Relaxed structures from a DFT study of HfCp2Cl2 adsorbed on TiN(111), with a full layer of O in the places of the next N, and H on one O in three

They can include metastable forms and reference structures, such as a clean host or a free molecule. Learned potentials proposed many of the starting structures, and made any amorphous part.

A slab (C10Cl2H14HfN36O24Ti48), relaxed in r2SCAN+rVV10 with the first 48 atoms held:
135
Lattice="10.3475 0 0 -5.1737 8.9612 0 0 0 31" pbc="T T F"
O 1.725 0 5
O 6.898 0 5
O -0.862 1.494 5
O 4.311 1.494 5
O 1.725 2.987 5
O 6.898 2.987 5
O -0.862 4.481 5
O 4.311 4.481 5
O -3.449 5.974 5
O 1.725 5.974 5
O -0.862 7.468 5
O 4.311 7.468 5
Ti 3.449 0 5.95
Ti 8.623 0 5.95
Ti 0.862 1.494 5.95
Ti 6.036 1.494 5.95
Ti -1.725 2.987 5.95
Ti 3.449 2.987 5.95
Ti 0.862 4.481 5.95
Ti 6.036 4.481 5.95
Ti -1.725 5.974 5.95
Ti 3.449 5.974 5.95
Ti -4.311 7.468 5.95
Ti 0.862 7.468 5.95
N 0 0 7.17
N 5.174 0 7.17
N 2.587 1.494 7.17
N 7.761 1.494 7.17
N 0 2.987 7.17
N 5.174 2.987 7.17
N -2.587 4.481 7.17
N 2.587 4.481 7.17
N 0 5.974 7.17
N 5.174 5.974 7.17
N -2.587 7.468 7.17
N 2.587 7.468 7.17
Ti 1.725 0 8.389
Ti 6.898 0 8.389
Ti -0.862 1.494 8.389
Ti 4.311 1.494 8.389
Ti 1.725 2.987 8.389
Ti 6.898 2.987 8.389
Ti -0.862 4.481 8.389
Ti 4.311 4.481 8.389
Ti -3.449 5.974 8.389
Ti 1.725 5.974 8.389
Ti -0.862 7.468 8.389
Ti 4.311 7.468 8.389
N 0.861 1.498 9.616
N 6.034 1.497 9.617
N -1.72 2.987 9.616
N 3.453 2.987 9.616
N 0.86 4.477 9.613
N 6.035 4.475 9.613
N -1.726 5.978 9.616
N 3.447 5.978 9.615
N -4.306 7.469 9.615
N 0.866 7.469 9.616
N -1.726 8.958 9.614
N 3.447 8.958 9.613
Ti 0 0 10.837
Ti 2.588 1.492 10.84
Ti 7.759 1.492 10.84
Ti -2.587 4.478 10.838
Ti 2.586 4.48 10.837
Ti 0 5.975 10.839
Ti 5.174 5.971 10.834
Ti -0.001 8.959 10.843
Ti 0.001 2.99 10.857
Ti 5.174 2.988 10.857
Ti -2.585 7.469 10.856
Ti 2.587 7.471 10.855
N -0.856 1.503 12.069
N 4.317 1.5 12.071
N 1.712 2.985 12.069
N 6.887 2.986 12.072
N -0.858 4.47 12.068
N 4.32 4.467 12.066
N -3.445 5.982 12.065
N 1.728 5.982 12.066
N -0.873 7.469 12.071
N 4.299 7.469 12.063
N 1.732 8.949 12.071
N -3.444 8.954 12.071
Ti 3.368 2.986 13.249
Ti -1.683 5.91 13.242
Ti 3.492 5.907 13.236
Ti 5.956 7.469 13.245
Ti 3.488 0.07 13.262
Ti 8.663 0.072 13.256
Ti 0.899 1.43 13.264
Ti 6.076 1.423 13.252
Ti 8.55 2.987 13.258
Ti 0.896 4.544 13.253
Ti 6.077 4.553 13.256
Ti 0.787 7.465 13.252
O 2.587 1.491 14.272
O 7.758 1.487 14.271
O 2.584 4.479 14.267
O 7.758 4.479 14.274
O 0 5.97 14.282
O 5.172 5.97 14.267
O -0.002 8.95 14.287
O 5.17 8.954 14.267
O -0.002 2.991 14.375
O 5.172 2.986 14.384
O -2.604 7.466 14.373
O 2.604 7.464 14.381
H 5.168 2.987 15.347
H 2.704 7.448 15.34
H -2.644 7.457 15.339
H -0.015 3.047 15.351
H 2.058 5.416 16.147
H -0.664 7.528 16.226
H -2.124 5.278 16.339
H 1.466 7.931 16.985
C -1.179 7.149 17.097
C 2.128 5.804 17.154
C -1.958 5.968 17.155
Cl -0.134 3.421 17.496
C 1.816 7.111 17.595
H 2.792 4.005 18.284
C 2.527 5.05 18.291
C -1.178 7.733 18.395
Hf 0.087 5.604 18.547
C -2.418 5.814 18.484
H -0.682 8.649 18.674
H 7.354 4.984 18.863
C 1.985 7.152 19.003
C -1.95 6.913 19.241
C 2.449 5.882 19.421
H 1.82 8.007 19.641
H -2.114 7.067 20.296
H 2.644 5.589 20.439
Cl -0.155 4.855 20.804

A slab (C10Cl2H14HfN36O24Ti48), relaxed in r2SCAN+rVV10 with the first 48 atoms held:
135
Lattice="10.3475 0 0 -5.1737 8.9612 0 0 0 31" pbc="T T F"
O 1.725 0 5
O 6.898 0 5
O -0.862 1.494 5
O 4.311 1.494 5
O 1.725 2.987 5
O 6.898 2.987 5
O -0.862 4.481 5
O 4.311 4.481 5
O -3.449 5.974 5
O 1.725 5.974 5
O -0.862 7.468 5
O 4.311 7.468 5
Ti 3.449 0 5.95
Ti 8.623 0 5.95
Ti 0.862 1.494 5.95
Ti 6.036 1.494 5.95
Ti -1.725 2.987 5.95
Ti 3.449 2.987 5.95
Ti 0.862 4.481 5.95
Ti 6.036 4.481 5.95
Ti -1.725 5.974 5.95
Ti 3.449 5.974 5.95
Ti -4.311 7.468 5.95
Ti 0.862 7.468 5.95
N 0 0 7.17
N 5.174 0 7.17
N 2.587 1.494 7.17
N 7.761 1.494 7.17
N 0 2.987 7.17
N 5.174 2.987 7.17
N -2.587 4.481 7.17
N 2.587 4.481 7.17
N 0 5.974 7.17
N 5.174 5.974 7.17
N -2.587 7.468 7.17
N 2.587 7.468 7.17
Ti 1.725 0 8.389
Ti 6.898 0 8.389
Ti -0.862 1.494 8.389
Ti 4.311 1.494 8.389
Ti 1.725 2.987 8.389
Ti 6.898 2.987 8.389
Ti -0.862 4.481 8.389
Ti 4.311 4.481 8.389
Ti -3.449 5.974 8.389
Ti 1.725 5.974 8.389
Ti -0.862 7.468 8.389
Ti 4.311 7.468 8.389
N 0.86 1.497 9.616
N 6.035 1.498 9.615
N -1.72 2.988 9.615
N 3.453 2.987 9.616
N 0.86 4.477 9.614
N 6.034 4.478 9.613
N -1.727 5.979 9.616
N 3.448 5.978 9.616
N -4.308 7.468 9.617
N 0.868 7.469 9.615
N -1.727 8.958 9.614
N 3.448 8.957 9.614
Ti 5.174 0 10.836
Ti 2.585 1.493 10.839
Ti 7.762 1.492 10.837
Ti -2.588 4.481 10.837
Ti 2.586 4.479 10.839
Ti -0.001 5.975 10.836
Ti 5.174 5.974 10.841
Ti -5.172 8.96 10.843
Ti 0.001 2.989 10.855
Ti 5.175 2.989 10.856
Ti -2.586 7.471 10.857
Ti 2.59 7.469 10.856
N -0.857 1.502 12.069
N 4.316 1.501 12.065
N 1.713 2.987 12.071
N 6.885 2.989 12.066
N -0.856 4.471 12.067
N 4.32 4.47 12.07
N -3.446 5.981 12.072
N 1.73 5.983 12.067
N -0.875 7.466 12.067
N 4.3 7.469 12.073
N -3.445 8.951 12.071
N 1.733 8.95 12.069
Ti 3.484 0.067 13.245
Ti 6.075 1.431 13.25
Ti 8.542 2.986 13.245
Ti 3.491 5.906 13.248
Ti 0.783 7.467 13.247
Ti 8.664 0.072 13.26
Ti 0.902 1.426 13.25
Ti 3.381 2.987 13.251
Ti 6.074 4.545 13.269
Ti 0.903 4.553 13.254
Ti -1.686 5.905 13.252
Ti 5.958 7.467 13.258
O 0.001 0 14.282
O 2.587 1.49 14.281
O 7.76 1.492 14.266
O 2.586 4.477 14.266
O 7.762 4.476 14.268
O -0.001 5.973 14.27
O 5.169 5.969 14.277
O 0 8.96 14.266
O -0.013 2.994 14.386
O 5.175 2.979 14.375
O -2.585 7.462 14.387
O 2.583 7.464 14.385
H 5.246 2.905 15.35
H -0.089 3.057 15.345
H 2.57 7.46 15.348
H -2.567 7.449 15.353
H 1.9 2.837 16.069
H 4.31 0 16.229
H 1.67 0.383 16.551
H 3.732 4.612 16.786
C 2.011 3.241 17.063
C -1.417 8.857 17.152
C 2.371 0.112 17.329
Cl 5.623 2.468 17.415
C 2.997 4.179 17.446
C 1.256 2.908 18.22
H 0.414 2.234 18.259
C -0.858 8.546 18.419
Hf 3.518 1.961 18.531
H 0.187 8.369 18.62
C -3.096 8.902 18.711
C 2.889 4.39 18.835
H 1.106 0.028 19.172
C 1.805 3.611 19.314
H 3.538 5.002 19.44
C -1.896 8.555 19.371
H 1.479 3.547 20.34
H -1.786 8.385 20.429
Cl 4.315 2.197 20.772

A slab (C10Cl2H14HfN36O24Ti48), relaxed in r2SCAN+rVV10 with the first 48 atoms held:
135
Lattice="10.3475 0 0 -5.1737 8.9612 0 0 0 31" pbc="T T F"
O 1.725 0 5
O 6.898 0 5
O -0.862 1.494 5
O 4.311 1.494 5
O 1.725 2.987 5
O 6.898 2.987 5
O -0.862 4.481 5
O 4.311 4.481 5
O -3.449 5.974 5
O 1.725 5.974 5
O -0.862 7.468 5
O 4.311 7.468 5
Ti 3.449 0 5.95
Ti 8.623 0 5.95
Ti 0.862 1.494 5.95
Ti 6.036 1.494 5.95
Ti -1.725 2.987 5.95
Ti 3.449 2.987 5.95
Ti 0.862 4.481 5.95
Ti 6.036 4.481 5.95
Ti -1.725 5.974 5.95
Ti 3.449 5.974 5.95
Ti -4.311 7.468 5.95
Ti 0.862 7.468 5.95
N 0 0 7.17
N 5.174 0 7.17
N 2.587 1.494 7.17
N 7.761 1.494 7.17
N 0 2.987 7.17
N 5.174 2.987 7.17
N -2.587 4.481 7.17
N 2.587 4.481 7.17
N 0 5.974 7.17
N 5.174 5.974 7.17
N -2.587 7.468 7.17
N 2.587 7.468 7.17
Ti 1.725 0 8.389
Ti 6.898 0 8.389
Ti -0.862 1.494 8.389
Ti 4.311 1.494 8.389
Ti 1.725 2.987 8.389
Ti 6.898 2.987 8.389
Ti -0.862 4.481 8.389
Ti 4.311 4.481 8.389
Ti -3.449 5.974 8.389
Ti 1.725 5.974 8.389
Ti -0.862 7.468 8.389
Ti 4.311 7.468 8.389
N 0.861 1.498 9.616
N 6.034 1.497 9.617
N -1.72 2.987 9.616
N 3.453 2.988 9.617
N 0.86 4.478 9.613
N 6.034 4.475 9.613
N -1.726 5.978 9.616
N 3.447 5.978 9.615
N -4.307 7.469 9.615
N 0.866 7.469 9.616
N -1.727 8.958 9.614
N 3.447 8.959 9.613
Ti 0 0.001 10.836
Ti 2.588 1.492 10.841
Ti 7.759 1.493 10.84
Ti 2.586 4.48 10.838
Ti 7.76 4.479 10.837
Ti -0.001 5.975 10.839
Ti 5.173 5.971 10.833
Ti -0.003 8.96 10.843
Ti 0.002 2.99 10.858
Ti 5.174 2.988 10.858
Ti -2.585 7.469 10.856
Ti 2.588 7.471 10.856
N -0.856 1.503 12.07
N 4.316 1.5 12.073
N 1.712 2.986 12.071
N 6.887 2.986 12.072
N -0.857 4.47 12.068
N 4.319 4.468 12.068
N -3.445 5.981 12.064
N 1.729 5.981 12.066
N -0.875 7.47 12.071
N 4.298 7.468 12.064
N -3.443 8.954 12.071
N 1.732 8.951 12.07
Ti -1.681 5.911 13.242
Ti 3.492 5.907 13.243
Ti 0.787 7.464 13.245
Ti 5.955 7.468 13.24
Ti 3.489 0.069 13.265
Ti 8.664 0.072 13.258
Ti 0.899 1.429 13.264
Ti 6.076 1.422 13.253
Ti 3.368 2.986 13.251
Ti 8.549 2.986 13.257
Ti 0.897 4.546 13.257
Ti 6.077 4.552 13.254
O 2.587 1.49 14.275
O 7.759 1.488 14.271
O 2.585 4.48 14.272
O 7.759 4.479 14.272
O -0.003 5.971 14.283
O 5.174 5.971 14.268
O -0.002 8.951 14.288
O 5.172 8.954 14.266
O -0.002 2.991 14.375
O 5.173 2.986 14.385
O -2.605 7.461 14.38
O 2.602 7.467 14.372
H 5.168 2.991 15.347
H -2.706 7.44 15.339
H 2.64 7.462 15.338
H 0.003 3.049 15.351
H -2.103 5.372 16.215
H 2.103 5.295 16.301
H 0.751 7.617 16.311
H -1.378 7.903 16.878
C 1.979 5.954 17.149
C -2.129 5.823 17.198
C 1.258 7.172 17.155
Cl 0.087 3.437 17.488
C -1.746 7.138 17.547
C -2.522 5.158 18.39
H 7.518 4.126 18.458
C 2.45 5.721 18.462
C 1.3 7.697 18.477
Hf -0.058 5.618 18.556
H 2.992 4.85 18.796
H 0.854 8.624 18.804
C -1.876 7.275 18.954
C 2.045 6.805 19.274
C -2.381 6.056 19.463
H -1.663 8.163 19.53
H 2.23 6.905 20.332
H -2.563 5.836 20.502
Cl 0.152 4.819 20.8

A slab (C10Cl2H14HfN36O24Ti48), relaxed in r2SCAN+rVV10 with the first 48 atoms held:
135
Lattice="10.3475 0 0 -5.1737 8.9612 0 0 0 31" pbc="T T F"
O 1.725 0 5
O 6.898 0 5
O -0.862 1.494 5
O 4.311 1.494 5
O 1.725 2.987 5
O 6.898 2.987 5
O -0.862 4.481 5
O 4.311 4.481 5
O -3.449 5.974 5
O 1.725 5.974 5
O -0.862 7.468 5
O 4.311 7.468 5
Ti 3.449 0 5.95
Ti 8.623 0 5.95
Ti 0.862 1.494 5.95
Ti 6.036 1.494 5.95
Ti -1.725 2.987 5.95
Ti 3.449 2.987 5.95
Ti 0.862 4.481 5.95
Ti 6.036 4.481 5.95
Ti -1.725 5.974 5.95
Ti 3.449 5.974 5.95
Ti -4.311 7.468 5.95
Ti 0.862 7.468 5.95
N 0 0 7.17
N 5.174 0 7.17
N 2.587 1.494 7.17
N 7.761 1.494 7.17
N 0 2.987 7.17
N 5.174 2.987 7.17
N -2.587 4.481 7.17
N 2.587 4.481 7.17
N 0 5.974 7.17
N 5.174 5.974 7.17
N -2.587 7.468 7.17
N 2.587 7.468 7.17
Ti 1.725 0 8.389
Ti 6.898 0 8.389
Ti -0.862 1.494 8.389
Ti 4.311 1.494 8.389
Ti 1.725 2.987 8.389
Ti 6.898 2.987 8.389
Ti -0.862 4.481 8.389
Ti 4.311 4.481 8.389
Ti -3.449 5.974 8.389
Ti 1.725 5.974 8.389
Ti -0.862 7.468 8.389
Ti 4.311 7.468 8.389
N 0.861 1.497 9.616
N 6.033 1.498 9.615
N -1.72 2.989 9.616
N 3.453 2.988 9.617
N 0.861 4.477 9.615
N 6.034 4.477 9.614
N -1.726 5.978 9.616
N 3.447 5.978 9.616
N -4.308 7.468 9.615
N 0.865 7.468 9.615
N -1.727 8.958 9.614
N 3.447 8.957 9.613
Ti 2.585 1.494 10.84
Ti 7.76 1.494 10.834
Ti -2.587 4.48 10.838
Ti 2.587 4.48 10.842
Ti -0.001 5.973 10.84
Ti 5.171 5.973 10.838
Ti -0.002 8.96 10.837
Ti 5.172 8.96 10.837
Ti 0.003 2.989 10.857
Ti 5.175 2.99 10.857
Ti -2.586 7.469 10.858
Ti 2.587 7.469 10.855
N -0.856 1.504 12.065
N 4.314 1.499 12.07
N 1.712 2.988 12.072
N 6.886 2.986 12.066
N -0.856 4.471 12.072
N 4.316 4.471 12.071
N -3.444 5.98 12.066
N 1.729 5.983 12.07
N -0.877 7.468 12.071
N 4.299 7.467 12.067
N -3.441 8.951 12.069
N 1.73 8.95 12.064
Ti 8.66 0.071 13.245
Ti 0.904 1.424 13.249
Ti 6.077 1.424 13.247
Ti 8.541 2.987 13.248
Ti 0.781 7.467 13.248
Ti 5.965 7.466 13.245
Ti 3.488 0.065 13.273
Ti 3.371 2.986 13.253
Ti 6.072 4.55 13.25
Ti 0.904 4.552 13.26
Ti -1.686 5.911 13.259
Ti 3.49 5.91 13.252
O 2.583 1.491 14.272
O 7.76 1.49 14.268
O 2.591 4.482 14.286
O 7.757 4.477 14.274
O 0.001 5.972 14.272
O 5.172 5.973 14.282
O 0.002 8.959 14.268
O 5.172 8.958 14.267
O -0.004 2.982 14.385
O 5.177 2.97 14.372
O -2.594 7.46 14.375
O 2.578 7.479 14.382
H 5.191 2.939 15.339
H -0.017 2.966 15.347
H 2.534 7.561 15.342
H -2.637 7.408 15.351
H 4.63 7.941 16.115
H 4.135 4.64 16.227
H 6.811 4.413 16.337
C 4.714 4.365 17.097
H 2.719 6.285 17.093
C 4.298 7.864 17.141
C 6.124 4.232 17.152
Cl -2.832 7.038 17.487
C 3.306 6.997 17.656
H 0.452 0.369 18.16
C 4.825 8.611 18.228
C 4.202 4.089 18.395
C 6.477 3.896 18.479
Hf 5.489 6.206 18.544
H 3.16 4.099 18.679
H 7.481 3.775 18.855
C 3.252 7.177 19.061
C 5.29 3.792 19.239
C 4.175 8.196 19.402
H 2.604 6.653 19.746
H 5.234 3.574 20.294
H 4.386 8.542 20.401
Cl 6.275 6.345 20.797

A slab (C10Cl2H14HfN36O24Ti48), relaxed in r2SCAN+rVV10 with the first 48 atoms held:
135
Lattice="10.3475 0 0 -5.1737 8.9612 0 0 0 31" pbc="T T F"
O 1.725 0 5
O 6.898 0 5
O -0.862 1.494 5
O 4.311 1.494 5
O 1.725 2.987 5
O 6.898 2.987 5
O -0.862 4.481 5
O 4.311 4.481 5
O -3.449 5.974 5
O 1.725 5.974 5
O -0.862 7.468 5
O 4.311 7.468 5
Ti 3.449 0 5.95
Ti 8.623 0 5.95
Ti 0.862 1.494 5.95
Ti 6.036 1.494 5.95
Ti -1.725 2.987 5.95
Ti 3.449 2.987 5.95
Ti 0.862 4.481 5.95
Ti 6.036 4.481 5.95
Ti -1.725 5.974 5.95
Ti 3.449 5.974 5.95
Ti -4.311 7.468 5.95
Ti 0.862 7.468 5.95
N 0 0 7.17
N 5.174 0 7.17
N 2.587 1.494 7.17
N 7.761 1.494 7.17
N 0 2.987 7.17
N 5.174 2.987 7.17
N -2.587 4.481 7.17
N 2.587 4.481 7.17
N 0 5.974 7.17
N 5.174 5.974 7.17
N -2.587 7.468 7.17
N 2.587 7.468 7.17
Ti 1.725 0 8.389
Ti 6.898 0 8.389
Ti -0.862 1.494 8.389
Ti 4.311 1.494 8.389
Ti 1.725 2.987 8.389
Ti 6.898 2.987 8.389
Ti -0.862 4.481 8.389
Ti 4.311 4.481 8.389
Ti -3.449 5.974 8.389
Ti 1.725 5.974 8.389
Ti -0.862 7.468 8.389
Ti 4.311 7.468 8.389
N 0.861 1.497 9.616
N 6.034 1.498 9.616
N -1.72 2.988 9.616
N 3.453 2.987 9.617
N 0.86 4.477 9.614
N 6.033 4.477 9.614
N -1.727 5.978 9.615
N 3.447 5.978 9.616
N -4.308 7.468 9.615
N 0.867 7.469 9.616
N -1.726 8.958 9.614
N 3.447 8.958 9.614
Ti 5.173 0.001 10.839
Ti 2.586 1.493 10.84
Ti 7.76 1.492 10.838
Ti 2.587 4.479 10.839
Ti 7.759 4.479 10.835
Ti -0.001 5.975 10.836
Ti 5.171 5.974 10.838
Ti -5.174 8.96 10.839
Ti 0.002 2.988 10.857
Ti 5.174 2.989 10.857
Ti -2.586 7.471 10.857
Ti 2.588 7.47 10.857
N -0.859 1.501 12.067
N 4.316 1.502 12.07
N 1.713 2.988 12.069
N 6.884 2.987 12.07
N -0.856 4.47 12.067
N 4.318 4.47 12.071
N -3.444 5.981 12.066
N 1.73 5.983 12.069
N -0.875 7.467 12.068
N 4.298 7.467 12.07
N -3.443 8.952 12.069
N 1.73 8.95 12.07
Ti 0.9 1.43 13.247
Ti 5.961 7.467 13.245
Ti 3.488 0.065 13.255
Ti 8.662 0.07 13.255
Ti 6.076 1.423 13.253
Ti 3.369 2.987 13.251
Ti 8.543 2.988 13.251
Ti 0.903 4.55 13.259
Ti 6.077 4.554 13.258
Ti -1.684 5.906 13.252
Ti 3.49 5.904 13.253
Ti 0.78 7.469 13.25
O 2.584 1.491 14.284
O 7.762 1.49 14.274
O 2.584 4.476 14.275
O 7.758 4.478 14.267
O -0.001 5.971 14.267
O 5.172 5.974 14.274
O -0.004 8.96 14.273
O 5.171 8.958 14.28
O -0.008 2.997 14.367
O 5.175 2.986 14.387
O -2.585 7.453 14.369
O 2.582 7.464 14.387
H -0.028 3.006 15.337
H 5.196 2.995 15.35
H -2.594 7.438 15.339
H 2.55 7.446 15.349
H -0.454 1.064 16.32
H 2.814 0.423 16.393
H 5.731 7.91 16.443
H 1.826 2.494 16.532
C -0.184 1.708 17.145
C -3.858 7.932 17.213
C -2.657 8.709 17.183
C 1.028 2.46 17.261
C -0.953 1.959 18.3
C -3.859 7.192 18.415
C -1.945 8.441 18.37
H 8.439 1.514 18.531
C 0.982 3.16 18.485
H 5.703 6.534 18.75
H -1.013 8.895 18.667
H 1.761 3.791 18.881
Hf 1.108 0.685 18.999
C -0.226 2.834 19.138
C -2.695 7.522 19.141
H -0.523 3.169 20.119
H -2.437 7.164 20.125
Cl 4.651 8.681 20.455
Cl 2.591 1.563 20.651

A slab (C10Cl2H14HfN36O24Ti48), relaxed in rev-vdW-DF2 with the first 48 atoms held:
135
Lattice="10.362 0 0 -5.181 8.9737 0 0 0 31.0434" pbc="T T F"
O 1.727 0 5.007
O 6.908 0 5.007
O -0.863 1.496 5.007
O 4.317 1.496 5.007
O 1.727 2.991 5.007
O 6.908 2.991 5.007
O -0.863 4.487 5.007
O 4.317 4.487 5.007
O -3.454 5.982 5.007
O 1.727 5.982 5.007
O -0.863 7.479 5.007
O 4.317 7.479 5.007
Ti 3.454 0 5.958
Ti 8.635 0 5.958
Ti 0.863 1.496 5.958
Ti 6.045 1.496 5.958
Ti -1.727 2.991 5.958
Ti 3.454 2.991 5.958
Ti 0.863 4.487 5.958
Ti 6.045 4.487 5.958
Ti -1.727 5.982 5.958
Ti 3.454 5.982 5.958
Ti -4.317 7.479 5.958
Ti 0.863 7.479 5.958
N 0 0 7.18
N 5.181 0 7.18
N 2.591 1.496 7.18
N 7.772 1.496 7.18
N 0 2.991 7.18
N 5.181 2.991 7.18
N -2.591 4.487 7.18
N 2.591 4.487 7.18
N 0 5.982 7.18
N 5.181 5.982 7.18
N -2.591 7.479 7.18
N 2.591 7.479 7.18
Ti 1.727 0 8.401
Ti 6.908 0 8.401
Ti -0.863 1.496 8.401
Ti 4.317 1.496 8.401
Ti 1.727 2.991 8.401
Ti 6.908 2.991 8.401
Ti -0.863 4.487 8.401
Ti 4.317 4.487 8.401
Ti -3.454 5.982 8.401
Ti 1.727 5.982 8.401
Ti -0.863 7.479 8.401
Ti 4.317 7.479 8.401
N 0.863 1.501 9.63
N 6.043 1.5 9.63
N -1.722 2.992 9.629
N 3.459 2.992 9.629
N 0.862 4.484 9.627
N 6.043 4.482 9.627
N -1.728 5.987 9.629
N 3.453 5.987 9.628
N -4.312 7.48 9.629
N 0.868 7.48 9.629
N -1.728 8.971 9.628
N 3.453 8.972 9.627
Ti 5.183 5.981 10.849
Ti 0.002 0.002 10.852
Ti 5.181 0 10.856
Ti 2.592 1.496 10.855
Ti 7.771 1.496 10.854
Ti 0.002 2.994 10.873
Ti 5.182 2.993 10.873
Ti -2.589 4.486 10.853
Ti 2.591 4.488 10.852
Ti 0.001 5.984 10.853
Ti -2.588 7.48 10.871
Ti 2.592 7.482 10.87
N -0.856 1.507 12.084
N 4.324 1.504 12.086
N 1.715 2.99 12.084
N 6.898 2.991 12.087
N -0.858 4.477 12.082
N 4.326 4.474 12.081
N -3.449 5.992 12.08
N 1.732 5.992 12.08
N -0.873 7.481 12.085
N 4.307 7.48 12.078
N -3.448 8.967 12.086
N 1.735 8.963 12.085
Ti 3.493 0.07 13.277
Ti 8.676 0.073 13.271
Ti 0.9 1.433 13.283
Ti 6.085 1.426 13.27
Ti 3.374 2.991 13.268
Ti 8.563 2.991 13.277
Ti 0.898 4.551 13.27
Ti 6.087 4.559 13.273
Ti -1.686 5.919 13.26
Ti 3.497 5.916 13.254
Ti 0.789 7.476 13.267
Ti 5.965 7.48 13.265
O 2.592 1.495 14.3
O 7.77 1.491 14.298
O -2.591 4.487 14.302
O 2.589 4.487 14.295
O 0.001 5.981 14.306
O 5.179 5.98 14.295
O 0 8.964 14.311
O 5.178 8.968 14.295
O -0.001 2.997 14.403
O 5.18 2.991 14.411
O -2.604 7.478 14.399
O 2.608 7.475 14.403
H 5.177 2.993 15.383
H -0.007 3.055 15.39
H -2.631 7.472 15.377
H 2.712 7.468 15.372
H 2.176 5.351 16.265
H -0.597 7.511 16.271
H -2.1 5.273 16.418
H 1.557 7.895 17.046
C -1.916 5.973 17.232
C -1.115 7.146 17.156
C 2.217 5.758 17.275
Cl -0.086 3.416 17.547
C 1.892 7.077 17.682
C 2.583 5.025 18.441
C -1.102 7.749 18.45
H 2.847 3.971 18.465
Hf 0.132 5.592 18.629
C -2.376 5.844 18.568
H -0.59 8.67 18.718
H 7.389 5.026 18.961
C 2.026 7.149 19.099
C -1.886 6.948 19.314
C 2.478 5.883 19.556
H 1.849 8.026 19.716
H -2.048 7.122 20.373
H 2.652 5.609 20.592
Cl -0.151 4.822 20.882

A slab (C10Cl2H14HfN36O24Ti48), relaxed in vdW-DF2 with the first 48 atoms held:
135
Lattice="10.6041 0 0 -5.3021 9.1834 0 0 0 31.7688" pbc="T T F"
O 1.768 0 5.124
O 7.069 0 5.124
O -0.883 1.531 5.124
O 4.418 1.531 5.124
O 1.768 3.061 5.124
O 7.069 3.061 5.124
O -0.883 4.592 5.124
O 4.418 4.592 5.124
O -3.535 6.122 5.124
O 1.768 6.122 5.124
O -0.883 7.653 5.124
O 4.418 7.653 5.124
Ti 3.534 0 6.098
Ti 8.837 0 6.098
Ti 0.883 1.531 6.098
Ti 6.186 1.531 6.098
Ti -1.768 3.061 6.098
Ti 3.534 3.061 6.098
Ti 0.883 4.592 6.098
Ti 6.186 4.592 6.098
Ti -1.768 6.122 6.098
Ti 3.534 6.122 6.098
Ti -4.418 7.653 6.098
Ti 0.883 7.653 6.098
N 0 0 7.348
N 5.302 0 7.348
N 2.651 1.531 7.348
N 7.953 1.531 7.348
N 0 3.061 7.348
N 5.302 3.061 7.348
N -2.651 4.592 7.348
N 2.651 4.592 7.348
N 0 6.122 7.348
N 5.302 6.122 7.348
N -2.651 7.653 7.348
N 2.651 7.653 7.348
Ti 1.768 0 8.597
Ti 7.069 0 8.597
Ti -0.883 1.531 8.597
Ti 4.418 1.531 8.597
Ti 1.768 3.061 8.597
Ti 7.069 3.061 8.597
Ti -0.883 4.592 8.597
Ti 4.418 4.592 8.597
Ti -3.535 6.122 8.597
Ti 1.768 6.122 8.597
Ti -0.883 7.653 8.597
Ti 4.418 7.653 8.597
N 0.882 1.536 9.853
N 6.183 1.535 9.853
N -1.763 3.061 9.852
N 3.539 3.062 9.853
N 0.881 4.588 9.85
N 6.184 4.586 9.851
N -1.769 6.127 9.852
N 3.533 6.127 9.852
N -4.413 7.654 9.852
N 0.888 7.654 9.852
N -1.77 9.18 9.851
N 3.532 9.18 9.85
Ti 0.001 -0.001 11.096
Ti 2.651 1.53 11.099
Ti 7.951 1.531 11.099
Ti 0.001 3.064 11.132
Ti 5.302 3.063 11.132
Ti -2.65 4.59 11.098
Ti 2.651 4.592 11.097
Ti 0.001 6.123 11.098
Ti 5.303 6.121 11.094
Ti -2.648 7.655 11.13
Ti 2.653 7.657 11.13
Ti -0.001 9.182 11.101
N -0.879 1.538 12.365
N 4.423 1.537 12.368
N 1.757 3.06 12.365
N 7.059 3.061 12.368
N -0.88 4.583 12.363
N 4.425 4.581 12.364
N -3.532 6.129 12.362
N 1.771 6.129 12.363
N -0.893 7.655 12.366
N 4.408 7.654 12.361
N -3.53 9.177 12.367
N 1.773 9.174 12.367
Ti 3.58 0.081 13.591
Ti 8.883 0.084 13.585
Ti 6.232 1.45 13.582
Ti 0.927 1.457 13.592
Ti 3.441 3.062 13.579
Ti 8.75 3.061 13.587
Ti 0.923 4.666 13.582
Ti 6.234 4.675 13.586
Ti -1.72 6.048 13.569
Ti 3.583 6.045 13.569
Ti 0.794 7.651 13.58
Ti 6.093 7.655 13.578
O 2.651 1.53 14.609
O 7.951 1.526 14.607
O 2.649 4.591 14.604
O 7.952 4.591 14.609
O 0.001 6.12 14.616
O 5.301 6.119 14.604
O -0.002 9.174 14.619
O 5.299 9.179 14.603
O -0.002 3.063 14.713
O 5.3 3.061 14.725
O -2.665 7.653 14.715
O 2.663 7.651 14.723
H -0.019 3.081 15.695
H 5.298 3.06 15.695
H -2.695 7.651 15.688
H 2.737 7.655 15.691
H 2.152 5.397 16.66
H -0.657 7.5 16.744
H -2.216 5.305 16.813
C -2.022 5.971 17.64
C -1.191 7.128 17.604
H 1.597 7.874 17.625
C 2.197 5.717 17.689
Cl -0.206 3.288 17.95
C 1.906 7.013 18.198
H 2.823 3.845 18.738
C 2.568 4.891 18.796
C -1.184 7.702 18.917
C -2.509 5.821 18.969
Hf 0.059 5.479 19.076
H -0.666 8.6 19.213
H 7.468 5.02 19.327
C 2.061 6.979 19.617
C -2.005 6.898 19.751
C 2.496 5.669 19.975
H 1.918 7.807 20.293
H -2.186 7.054 20.801
H 2.685 5.322 20.977
Cl -0.247 4.688 21.358
